Relaxed structures from a DFT study of one N2 molecule in amorphous AlN

They can include metastable forms, forms that only their symmetry keeps from distorting, and reference structures, such as a clean host or a free molecule. Many lattices were held, and may come from another functional. Learned potentials proposed many of the starting structures, and made any amorphous part.

A cell of the film with one added N2 (54 Al and 56 N atoms), relaxed in r2SCAN+rVV10:
110
Lattice="10.48 -0.0149 0.0319 -0.0149 10.6329 0.0614 0.0319 0.0614 10.5229" pbc="T T T"
N 4.507 6.897 0.072
Al 6.427 7.103 0.072
N 7.225 8.784 0.083
N 5.46 4.069 0.199
Al 3.566 0.352 0.29
Al 0.742 0.877 0.311
Al 9.508 5.497 0.575
N 10.205 9.847 0.711
N 7.508 0.806 0.933
N 8.229 4.213 0.869
N 9.344 7.184 1.116
N 5.144 9.296 1.084
N 2.877 9.368 1.184
Al 2.138 4.278 1.304
Al 8.385 9.648 1.316
Al 9.621 3.183 1.526
Al 4.582 3.075 1.6
N 4.521 1.239 1.667
Al 6.686 4.568 1.715
N 0.371 4.813 1.726
Al 1.199 6.657 1.678
N 6.493 6.371 1.865
Al 4.567 6.574 1.923
N 1.437 1.026 2.061
N 5.471 9.782 2.072
N 2.872 5.835 2.192
Al 6.43 1.455 2.315
Al 0.757 9.845 2.291
Al 8.121 7.049 2.472
N 2.984 3.266 2.591
N 6.04 3.291 2.765
N 1.106 8.031 2.883
Al 2.943 8.649 2.96
Al 3.174 1.341 3.078
N 7.894 8.838 3.093
N 9.674 2.963 3.393
N 4.574 7.676 3.408
Al 0.456 1.574 3.566
Al 10.289 4.778 3.613
Al 6.056 8.781 3.572
Al 2.797 4.724 3.776
N 7.299 0.992 3.932
N 9.023 6.186 3.889
N 10.237 10.414 3.903
Al 10.198 7.698 4.095
N 2.761 10.061 4.164
Al 8.477 10.189 4.333
Al 8.272 2.484 4.529
Al 5.439 3.51 4.507
N 4.454 1.867 4.615
N 1.211 5.158 4.804
N 4.193 4.872 5.048
Al 4.762 6.675 5.024
N 1.473 1.656 5.134
Al 5.878 0.825 5.157
N 5.649 9.603 5.151
Al 1.125 10.141 5.173
N 7.144 3.848 5.32
Al 7.966 5.577 5.411
Al 3.837 9.447 5.515
N 0.485 8.197 5.632
Al 1.707 6.839 5.717
N 6.527 6.785 5.846
Al 3.159 1.691 5.892
N 3.423 7.644 5.936
N 8.988 1.885 6.193
Al 6.78 8.629 6.222
N 8.364 9.568 6.166
Al 0.278 1.674 6.582
Al 0.483 4.7 6.61
N 9.223 5.327 6.738
N 6.387 1.466 6.847
N 3.719 0.083 6.934
Al 7.617 2.99 6.942
Al 3.652 4.607 6.876
Al 9.998 8.974 7.016
Al 8.006 0.529 7.055
N 0.672 10.481 7.105
N 3.587 2.822 7.438
N 1.896 5.819 7.388
N 0.699 3.114 7.712
Al 3.261 7.156 7.705
Al 6.118 6.615 7.753
Al 4.861 1.466 7.86
N 4.514 5.771 8.035
N 6.19 8.52 7.977
Al 2.177 10.359 8.184
Al 9.014 6.22 8.328
Al 4.69 9.562 8.302
N 9.486 8.056 8.57
N 3.082 8.72 8.681
N 8.056 0.144 8.837
Al 2.247 2.783 8.799
N 8.01 3.066 8.774
Al 7.88 8.931 8.88
Al 9.859 3.466 8.996
N 7.25 6.075 9.136
Al 1.393 5.678 9.268
N 4.975 0.369 9.408
N 10.121 5.221 9.412
N 2.197 1.01 9.582
Al 7.16 4.298 9.814
Al 4.28 5.226 9.842
Al 8.453 1.563 9.95
N 2.552 4.321 9.967
Al 6.578 10.587 10.184
Al 10.3 8.214 10.348
N 1.429 7.178 10.385
Al 3.032 8.106 10.43
N 10.082 2.3 10.494
